Relaxed structures: P63/mcm Zr5Si3(10-10) on Fm-3m CoSi2(111)

3 cells of Zr5Si3(10-10) on 11 of CoSi2(111), with [1-213] along [2-31]; the film is strained by +2.9% and −1.9% in the plane and −0.3% along its normal. The learned potential PET-MAD placed the film on the substrate, for up to three pairs of terminations. DFT then relaxed up to 6 Å on each side of the interface, with the rest of the substrate held and the rest of the film rigid, and the same atoms of each slab alone.

The strained slab of P63/mcm Zr5Si3(10-10) alone (36 Si and 60 Zr atoms), relaxed in r2SCAN+rVV10:
96
Lattice="-1.8766 9.7513 0 -13.1365 -3.2504 0 0 0 25.6" pbc="T T F"
Zr -7.663 -0.913 6.88
Si -10.512 -0.669 6.889
Zr -12.666 1.256 6.881
Si -0.557 1.951 6.89
Zr -3.408 2.193 6.881
Si -5.561 4.117 6.89
Zr -8.412 4.36 6.881
Si -2.38 4.748 6.89
Si -10.566 6.283 6.89
Zr -13.416 6.527 6.881
Zr -4.534 6.673 6.881
Si -7.384 6.915 6.889
Zr -4.678 -0.866 8.55
Zr -1.387 -0.02 8.55
Zr -9.682 1.301 8.55
Zr -1.55 6.718 8.55
Zr -6.391 2.147 8.55
Zr -11.396 4.313 8.55
Zr -9.6 -2.068 9.158
Zr -12.103 -0.985 9.164
Zr -1.468 3.349 9.159
Zr -3.971 4.433 9.164
Zr -6.473 5.516 9.158
Zr -8.975 6.6 9.164
Si -7.393 -0.282 9.471
Si -3.676 1.563 9.472
Si -12.397 1.885 9.472
Si -8.681 3.73 9.471
Si -13.685 5.897 9.471
Si -4.265 7.303 9.471
Si -10.238 -0.046 11.046
Si -0.831 1.327 11.046
Si -5.835 3.494 11.046
Si -2.106 5.371 11.046
Si -10.84 5.661 11.046
Si -7.11 7.538 11.046
Zr -3.033 -0.442 11.4
Zr -5.535 0.641 11.399
Zr -8.037 1.724 11.4
Zr -10.539 2.808 11.399
Zr -13.041 3.892 11.4
Zr -2.407 8.225 11.399
Zr -11.24 -2.489 11.975
Zr -7.961 -1.648 11.974
Zr -12.966 0.519 11.974
Zr -3.107 2.929 11.975
Zr -8.112 5.096 11.975
Zr -4.834 5.936 11.974
Si -7.144 0.33 13.714
Zr -10.06 0.433 13.714
Zr -1.009 0.851 13.714
Si -3.927 0.953 13.714
Si -12.148 2.496 13.714
Zr -6.013 3.018 13.714
Si -8.931 3.12 13.714
Zr -11.018 5.185 13.714
Si -13.935 5.286 13.714
Zr -1.927 5.85 13.714
Si -4.016 7.914 13.714
Zr -6.932 8.017 13.714
Zr -11.241 -2.491 15.453
Zr -7.964 -1.648 15.451
Zr -12.968 0.519 15.451
Zr -3.109 2.926 15.453
Zr -8.113 5.093 15.453
Zr -4.836 5.937 15.451
Zr -3.031 -0.442 16.036
Zr -5.535 0.641 16.033
Zr -8.036 1.725 16.036
Zr -10.539 2.808 16.033
Zr -13.04 3.892 16.036
Zr -2.407 8.225 16.033
Si -10.255 -0.072 16.354
Si -0.815 1.353 16.357
Si -5.819 3.52 16.357
Si -2.123 5.346 16.354
Si -10.823 5.687 16.357
Si -7.127 7.513 16.354
Si -7.388 -0.288 18.014
Si -3.676 1.564 18.021
Si -12.392 1.879 18.014
Si -8.681 3.731 18.021
Si -13.685 5.898 18.021
Si -4.26 7.297 18.014
Zr -9.601 -2.065 18.27
Zr -12.101 -0.988 18.265
Zr -1.469 3.352 18.27
Zr -3.969 4.43 18.265
Zr -6.474 5.519 18.27
Zr -8.973 6.597 18.265
Zr -4.691 -0.903 18.699
Zr -1.378 0.01 18.701
Zr -9.695 1.264 18.699
Zr -6.382 2.178 18.701
Zr -11.386 4.344 18.701
Zr -1.563 6.681 18.699
